Relaxed structures from a DFT study of Ti on Hf's site next to a vacancy of Hf in HfO2 (Pca21)

They can include metastable forms and reference structures, such as a clean host or a free molecule. Learned potentials proposed many of the starting structures, and made any amorphous part.

A periodic cell (Hf46O96Ti, charge -2), relaxed in HSE06:
143
Lattice="-5.245 -10.0681 5.0615 -5.245 5.0341 -10.1229 5.245 -5.0341 -10.1229" pbc="T T T"
Hf -0.191 -1.179 -17.7
O -1.424 -4.854 -16.443
O -1.393 0.261 -16.429
O -0.721 -2.141 -15.908
O -3.302 -2.907 -15.843
Hf -2.466 -6.212 -15.182
Hf 0.134 -3.82 -15.183
Hf -2.527 -1.103 -15.171
O -3.829 -5.241 -13.904
O -1.213 -4.864 -13.931
O -1.208 0.188 -13.916
O -3.787 -0.208 -13.807
O -4.544 -7.911 -13.379
O -1.914 -7.232 -13.392
O -4.542 -2.854 -13.356
O 0.712 -2.853 -13.387
O -1.893 -2.2 -13.367
Hf -2.813 -8.903 -12.655
Hf -0.191 -6.223 -12.661
Hf 2.487 -3.854 -12.653
Hf -2.811 -3.841 -12.655
Hf -0.182 -1.174 -12.657
Hf -5.434 -6.235 -12.643
Hf -2.832 1.176 -12.63
O -4.027 -10.271 -11.387
O -1.41 -9.89 -11.386
O -4.056 -5.217 -11.378
O 1.206 -5.232 -11.433
O -1.423 -4.862 -11.417
O 3.809 -4.839 -11.356
O -1.421 0.191 -11.385
O -4.042 -0.186 -11.328
O -3.367 -7.878 -10.874
O -0.714 -7.226 -10.884
O 1.921 -2.851 -10.914
O -0.711 -2.16 -10.852
O -6.048 -7.227 -10.85
O -3.301 -2.864 -10.814
O -5.942 -2.149 -10.842
O -3.269 2.11 -10.694
Hf 0.167 -3.871 -10.182
Hf -2.444 -11.243 -10.117
Hf -5.09 -8.895 -10.121
Hf 0.19 -8.875 -10.101
Hf -2.453 -6.208 -10.116
Hf 2.776 -6.213 -10.134
Hf -5.066 -3.822 -10.123
Hf -2.436 -1.164 -10.092
Hf -5.058 1.184 -10.087
O -3.825 -10.241 -8.863
O -1.198 -9.899 -8.865
O -3.829 -5.23 -8.855
O 1.387 -5.212 -8.933
O -6.439 -4.835 -8.855
O -1.2 -4.837 -8.905
O 4.006 -4.856 -8.842
O -3.814 -0.195 -8.809
O -6.439 0.191 -8.832
O -1.199 0.217 -8.835
O 0.789 -2.839 -8.492
O -1.903 -7.25 -8.38
O -7.186 -7.215 -8.357
O -1.904 -12.242 -8.329
O -4.553 -7.885 -8.322
O 0.704 -7.889 -8.295
O 3.331 -7.215 -8.318
O -4.523 -2.843 -8.307
O -7.159 -2.174 -8.3
O -1.835 -2.181 -8.277
O -4.529 2.154 -8.238
Hf -0.168 -11.229 -7.583
Hf -2.792 -8.875 -7.579
Hf 2.438 -8.871 -7.561
Hf -5.426 -6.202 -7.591
Hf -8.061 -3.862 -7.581
Hf -2.761 -3.872 -7.596
Hf 2.388 -3.934 -7.617
Hf -5.41 -1.169 -7.578
Hf -0.039 -1.202 -7.642
Hf -0.17 -6.158 -7.521
Hf -2.765 1.143 -7.546
O -1.556 -5.021 -6.458
O 1.385 -5.372 -6.448
O -9.335 -5.254 -6.359
O 1.202 -10.267 -6.311
O -4.049 -10.247 -6.326
O -1.426 -9.895 -6.323
O -4.109 -5.159 -6.336
O -6.701 -4.857 -6.326
O -4.06 -0.176 -6.292
O -1.401 -0.062 -6.275
O 1.649 -2.637 -5.962
O 0.213 -2.421 -5.939
O -0.709 -12.256 -5.796
O -3.345 -7.868 -5.807
O -5.963 -7.199 -5.793
O -0.698 -7.238 -5.776
O -8.588 -2.88 -5.769
O -3.188 -2.853 -5.755
O -5.937 -2.177 -5.782
O -3.301 2.138 -5.744
Hf 0.141 -13.963 -5.079
Hf -2.449 -11.272 -5.051
Hf -5.072 -8.873 -5.07
Hf -7.72 -6.22 -5.05
Hf -5.089 -3.866 -5.054
Hf 0.171 -8.885 -5.026
Hf -2.427 -6.16 -5.04
Hf -2.525 -1.155 -4.906
O -3.815 -10.241 -3.805
O -1.202 -9.911 -3.787
O -9.105 -5.234 -3.803
O -3.906 -5.237 -3.806
O -6.477 -4.837 -3.799
O -3.855 -0.16 -3.793
O -1.193 0.16 -3.751
O -1.355 -4.877 -3.738
O -1.902 -12.27 -3.267
O -4.531 -7.882 -3.27
O -1.873 -7.247 -3.273
O -4.484 -2.82 -3.306
O -7.17 -7.2 -3.218
O -1.882 -2.13 -3.164
O 0.719 -2.651 -2.836
Hf -0.167 -6.105 -2.594
Hf -2.759 -3.902 -2.565
Hf -2.779 -8.856 -2.52
Hf -5.421 -6.213 -2.526
Ti -0.227 -1.292 -2.397
O -4.023 -10.151 -1.294
O -1.406 -9.855 -1.256
O -4.024 -5.214 -1.268
O -1.385 -4.803 -1.229
O -5.971 -7.268 -0.75
O -3.326 -7.851 -0.718
O -3.322 -2.865 -0.713
O -0.682 -2.123 -0.663
Hf -2.463 -11.161 0.02
Hf -5.072 -8.922 0.047
Hf -2.426 -6.198 0.011
O -3.789 -10.183 1.232
O -3.82 -5.209 1.277
O -4.541 -7.868 1.812

A periodic cell (Hf46O96Ti, charge -2), relaxed in DD-r2SCAN (21.2% exact exchange):
143
Lattice="-5.2256 -10.0338 5.043 -5.2256 5.0169 -10.086 5.2256 -5.0169 -10.086" pbc="T T T"
Hf -0.189 -1.173 -17.636
O -1.409 -4.833 -16.384
O -1.383 0.263 -16.371
O -3.283 -2.905 -15.775
O -0.71 -2.128 -15.838
Hf -2.456 -6.191 -15.128
Hf 0.135 -3.811 -15.128
Hf -2.516 -1.102 -15.114
O -3.823 -5.231 -13.853
O -1.216 -4.842 -13.881
O -1.208 0.19 -13.864
O -3.777 -0.211 -13.762
O -4.533 -7.892 -13.317
O -1.912 -7.202 -13.332
O -4.53 -2.851 -13.297
O 0.704 -2.853 -13.326
O -1.89 -2.187 -13.305
Hf -2.8 -8.876 -12.607
Hf -5.415 -6.212 -12.596
Hf -0.189 -6.201 -12.616
Hf -2.8 -3.831 -12.609
Hf 2.478 -3.845 -12.608
Hf -0.179 -1.169 -12.61
Hf -2.82 1.167 -12.585
O 1.212 -5.222 -11.392
O -1.41 -4.841 -11.377
O -4.004 -10.242 -11.344
O -1.396 -9.851 -11.343
O -4.034 -5.206 -11.336
O 3.809 -4.819 -11.322
O -4.018 -0.192 -11.288
O -1.406 0.195 -11.343
O 1.922 -2.851 -10.861
O -3.35 -7.858 -10.823
O -6.025 -7.199 -10.797
O -0.705 -7.195 -10.834
O -3.284 -2.863 -10.763
O -5.914 -2.137 -10.79
O -0.701 -2.147 -10.801
O -3.248 2.095 -10.644
Hf -2.436 -11.204 -10.08
Hf -5.071 -8.868 -10.082
Hf 0.189 -8.848 -10.065
Hf -2.444 -6.186 -10.08
Hf 2.772 -6.19 -10.101
Hf 0.167 -3.862 -10.146
Hf -5.049 -3.813 -10.084
Hf -2.428 -1.159 -10.056
Hf -5.039 1.181 -10.053
O 1.375 -5.203 -8.899
O -1.204 -4.815 -8.875
O -3.817 -10.213 -8.829
O -1.2 -9.861 -8.831
O -3.825 -5.22 -8.823
O -6.432 -4.812 -8.822
O 3.984 -4.834 -8.811
O -3.807 -0.2 -8.779
O -6.422 0.195 -8.802
O -1.199 0.218 -8.802
O 0.777 -2.838 -8.45
O -1.902 -12.193 -8.285
O -4.54 -7.866 -8.278
O 0.696 -7.872 -8.253
O -7.163 -7.186 -8.314
O -1.9 -7.219 -8.34
O 3.315 -7.184 -8.277
O -4.514 -2.844 -8.265
O -7.14 -2.161 -8.255
O -1.836 -2.168 -8.234
O -4.517 2.139 -8.196
Hf -0.165 -11.191 -7.554
Hf -2.779 -8.847 -7.551
Hf -5.406 -6.18 -7.562
Hf -8.033 -3.854 -7.552
Hf -2.75 -3.862 -7.568
Hf 2.377 -3.922 -7.587
Hf -5.389 -1.164 -7.551
Hf -0.042 -1.2 -7.611
Hf 2.432 -8.844 -7.535
Hf -0.168 -6.136 -7.495
Hf -2.754 1.136 -7.519
O 1.382 -5.358 -6.423
O -1.542 -4.999 -6.433
O -4.023 -10.221 -6.301
O 1.208 -10.239 -6.29
O -1.411 -9.857 -6.299
O -9.288 -5.245 -6.33
O -4.085 -5.151 -6.311
O -6.666 -4.835 -6.302
O -4.035 -0.184 -6.27
O -1.387 -0.056 -6.252
O 1.636 -2.638 -5.924
O 0.197 -2.412 -5.901
O -0.698 -12.207 -5.76
O -3.324 -7.849 -5.773
O -5.932 -7.168 -5.759
O -0.69 -7.209 -5.745
O -8.549 -2.879 -5.737
O -3.174 -2.853 -5.723
O -5.909 -2.162 -5.748
O -3.281 2.122 -5.71
Hf 0.141 -13.917 -5.057
Hf -2.441 -11.232 -5.032
Hf 0.171 -8.858 -5.009
Hf -5.052 -8.847 -5.05
Hf -7.69 -6.198 -5.029
Hf -2.417 -6.136 -5.022
Hf -5.068 -3.856 -5.036
Hf -2.512 -1.153 -4.892
O -3.805 -10.211 -3.79
O -1.205 -9.87 -3.772
O -9.076 -5.222 -3.786
O -3.894 -5.223 -3.791
O -6.457 -4.817 -3.784
O -3.847 -0.168 -3.781
O -1.348 -4.853 -3.73
O -1.199 0.169 -3.742
O -4.471 -2.818 -3.282
O -1.904 -12.221 -3.241
O -4.518 -7.863 -3.243
O -7.148 -7.17 -3.193
O -1.874 -7.211 -3.245
O -1.875 -2.112 -3.141
O 0.709 -2.663 -2.814
Hf -0.164 -6.082 -2.586
Hf -2.743 -3.886 -2.555
Hf -2.766 -8.829 -2.511
Hf -5.397 -6.19 -2.516
Ti -0.208 -1.275 -2.401
O -4 -10.126 -1.285
O -3.999 -5.203 -1.263
O -1.395 -9.821 -1.25
O -1.371 -4.782 -1.228
O -3.307 -7.838 -0.696
O -5.941 -7.236 -0.735
O -3.302 -2.863 -0.699
O -0.668 -2.105 -0.648
Hf -2.46 -11.126 0.022
Hf -5.056 -8.895 0.044
Hf -2.417 -6.175 0.011
O -3.803 -10.178 1.244
O -3.813 -5.2 1.272
O -4.53 -7.855 1.818

A periodic cell (Hf46O96Ti, charge -2), relaxed in r2SCAN:
143
Lattice="-5.2462 -10.0603 5.0588 -5.2462 5.0301 -10.1176 5.2462 -5.0301 -10.1176" pbc="T T T"
Hf -0.19 -1.178 -17.694
O -1.42 -4.844 -16.434
O -1.394 0.267 -16.42
O -0.711 -2.134 -15.888
O -3.294 -2.911 -15.825
Hf -2.465 -6.205 -15.177
Hf 0.135 -3.821 -15.179
Hf -2.526 -1.102 -15.166
O -3.833 -5.246 -13.894
O -1.216 -4.853 -13.923
O -1.21 0.191 -13.907
O -3.791 -0.212 -13.808
O -4.553 -7.911 -13.356
O -1.922 -7.221 -13.372
O 0.705 -2.859 -13.368
O -4.55 -2.857 -13.338
O -1.901 -2.193 -13.345
Hf -0.191 -6.218 -12.658
Hf 2.487 -3.854 -12.651
Hf -0.181 -1.173 -12.651
Hf -2.813 -8.899 -12.647
Hf -5.438 -6.228 -12.638
Hf -2.813 -3.841 -12.65
Hf -2.832 1.17 -12.627
O -4.025 -10.271 -11.377
O -1.406 -9.874 -11.376
O -4.056 -5.222 -11.368
O 1.214 -5.238 -11.428
O -1.421 -4.853 -11.41
O 3.822 -4.827 -11.357
O -1.415 0.197 -11.376
O -4.037 -0.195 -11.324
O -3.362 -7.878 -10.855
O -0.706 -7.215 -10.866
O 1.932 -2.859 -10.895
O -6.051 -7.219 -10.828
O -3.296 -2.87 -10.796
O -0.702 -2.155 -10.836
O -5.935 -2.142 -10.822
O -3.26 2.104 -10.678
Hf 0.168 -3.874 -10.182
Hf -2.445 -11.233 -10.113
Hf -5.091 -8.892 -10.116
Hf 0.191 -8.871 -10.098
Hf -2.454 -6.202 -10.113
Hf 2.786 -6.208 -10.138
Hf -5.068 -3.822 -10.117
Hf -2.435 -1.162 -10.089
Hf -5.058 1.185 -10.089
O -3.828 -10.241 -8.855
O -1.2 -9.886 -8.857
O 1.385 -5.221 -8.928
O -1.203 -4.828 -8.9
O -3.835 -5.236 -8.847
O -6.455 -4.822 -8.847
O 4.005 -4.845 -8.838
O -3.817 -0.202 -8.805
O -6.442 0.198 -8.829
O -1.2 0.221 -8.826
O 0.778 -2.849 -8.477
O -1.911 -7.239 -8.364
O -1.911 -12.225 -8.31
O -4.561 -7.887 -8.303
O 0.696 -7.892 -8.278
O -7.193 -7.205 -8.338
O 3.325 -7.203 -8.302
O -4.533 -2.851 -8.289
O -7.17 -2.167 -8.28
O -1.843 -2.175 -8.261
O -4.535 2.146 -8.223
Hf -0.166 -11.22 -7.58
Hf -2.791 -8.871 -7.576
Hf 2.44 -8.867 -7.561
Hf -5.427 -6.196 -7.587
Hf -8.064 -3.863 -7.577
Hf -2.76 -3.871 -7.594
Hf 2.385 -3.936 -7.617
Hf -5.411 -1.167 -7.577
Hf -0.04 -1.207 -7.634
Hf -0.169 -6.152 -7.521
Hf -2.763 1.138 -7.545
O -1.549 -5.009 -6.451
O 1.382 -5.372 -6.441
O -4.044 -10.25 -6.318
O 1.208 -10.266 -6.307
O -1.421 -9.881 -6.317
O -9.324 -5.258 -6.344
O -4.103 -5.167 -6.328
O -6.695 -4.845 -6.32
O -4.056 -0.185 -6.29
O -1.397 -0.055 -6.271
O 1.647 -2.647 -5.942
O 0.182 -2.423 -5.918
O -0.698 -12.239 -5.777
O -3.335 -7.871 -5.789
O -5.953 -7.187 -5.776
O -0.691 -7.227 -5.76
O -8.58 -2.884 -5.754
O -5.93 -2.168 -5.765
O -3.183 -2.86 -5.741
O -3.292 2.128 -5.728
Hf 0.143 -13.953 -5.075
Hf -5.071 -8.871 -5.066
Hf -5.088 -3.866 -5.054
Hf -2.449 -11.262 -5.05
Hf 0.173 -8.881 -5.027
Hf -7.718 -6.214 -5.046
Hf -2.427 -6.153 -5.04
Hf -2.523 -1.155 -4.909
O -3.815 -10.241 -3.798
O -1.205 -9.894 -3.782
O -9.107 -5.236 -3.795
O -3.905 -5.24 -3.802
O -6.477 -4.827 -3.794
O -3.86 -0.17 -3.793
O -1.201 0.172 -3.753
O -1.348 -4.862 -3.745
O -1.913 -12.255 -3.251
O -4.537 -7.884 -3.252
O -1.883 -7.229 -3.252
O -4.492 -2.827 -3.291
O -7.177 -7.189 -3.202
O -1.885 -2.121 -3.157
O 0.714 -2.68 -2.827
Hf -0.165 -6.096 -2.597
Hf -2.755 -3.899 -2.567
Hf -2.777 -8.852 -2.52
Hf -5.419 -6.206 -2.526
Ti -0.206 -1.27 -2.419
O -4.02 -10.152 -1.284
O -1.405 -9.843 -1.251
O -4.019 -5.219 -1.265
O -1.379 -4.793 -1.232
O -3.318 -7.858 -0.695
O -5.962 -7.255 -0.736
O -3.313 -2.871 -0.701
O -0.67 -2.112 -0.648
Hf -2.468 -11.154 0.022
Hf -5.076 -8.917 0.042
Hf -2.425 -6.191 0.008
O -3.819 -10.211 1.254
O -3.823 -5.216 1.278
O -4.55 -7.876 1.825
